Relaxed point defects in BiTi3O6 (P-1)

Each is one defect in a periodic cell, named by the atoms that it adds and removes. Nearby atoms may have rearranged, and its site needn't be the most stable one. Unless it was free, the lattice is the bulk crystal's, which may come from another functional.

One O vacancy (Bi8O47Ti24), relaxed in r2SCAN:
79
Lattice="5.6306 -7.0171 -0.0741 -0.7677 -0.0926 18.1691 -3.107 -6.9696 -18.1762" pbc="T T T"
O 1.83 -11.622 -14.646
O -0.014 -9.306 -14.622
Bi -2.11 -6.741 -9.96
Bi 0.688 -10.238 -9.925
Bi 3.118 -11.333 -8.28
Bi 0.308 -7.757 -8.253
O 1.014 -11.69 -5.237
O -0.862 -9.348 -5.21
O 3.891 -9.325 -5.246
O -2.733 -7.008 -5.185
O 2.02 -6.985 -5.22
O 0.136 -4.65 -5.198
Ti 1.964 -12.861 -4.211
Ti 0.086 -10.523 -4.186
Ti -1.79 -8.182 -4.157
Ti 2.962 -8.16 -4.192
Ti 1.087 -5.821 -4.172
Ti -0.792 -3.484 -4.147
O 1.527 -9.344 -3.592
O -0.346 -7.005 -3.565
O -2.227 -4.666 -3.541
O 1.034 -11.698 -2.603
O -0.841 -9.36 -2.576
O 3.912 -9.338 -2.614
O -2.717 -7.021 -2.552
O 2.036 -6.998 -2.589
O 0.157 -4.657 -2.566
Ti 2.478 -10.521 -1.995
Ti 0.601 -8.181 -1.97
Ti 3.477 -5.82 -1.978
Ti 1.599 -3.481 -1.954
Ti -1.274 -5.841 -1.947
Ti -0.279 -1.143 -1.931
O 1.558 -9.347 -0.963
O 4.422 -6.997 -0.968
O -0.328 -7.014 -0.935
O -2.205 -4.679 -0.911
O 2.534 -4.665 -0.947
O 0.666 -2.316 -0.921
O 1.046 -11.694 0.88
O -0.802 -9.395 0.905
O 3.944 -9.355 0.942
O -2.693 -7.038 1.03
O 2.06 -7.015 0.975
O 0.177 -4.673 0.991
Ti 1.982 -12.863 1.915
Ti 0.13 -10.551 1.941
Ti -1.724 -8.238 1.964
Ti 3.009 -8.196 1.976
Ti 1.126 -5.844 2
Ti -0.748 -3.512 2.034
O 1.574 -9.368 2.57
O -0.349 -7.014 2.619
O 4.49 -7.03 2.586
O -2.178 -4.741 2.633
O 2.568 -4.676 2.583
O 0.689 -2.285 2.628
O 3.95 -9.392 3.567
O 2.076 -7.025 3.601
O 0.206 -4.66 3.617
Ti 2.498 -10.565 4.159
Ti 0.63 -8.214 4.189
Ti -1.232 -5.865 4.179
Ti 3.53 -5.842 4.177
Ti 1.664 -3.489 4.2
Ti -0.239 -1.175 4.2
O 1.575 -9.395 5.211
O -0.376 -7.109 5.221
O 4.546 -6.959 5.188
O -2.251 -4.774 5.244
O 2.606 -4.668 5.223
O 0.802 -2.274 5.239
Bi 1.869 -6.81 8.188
Bi -0.96 -3.293 8.281
Bi 4.298 -7.825 9.876
Bi 1.47 -4.378 9.931
O 3.638 -7.075 14.57
O 1.759 -4.735 14.595
O -0.118 -2.397 14.617
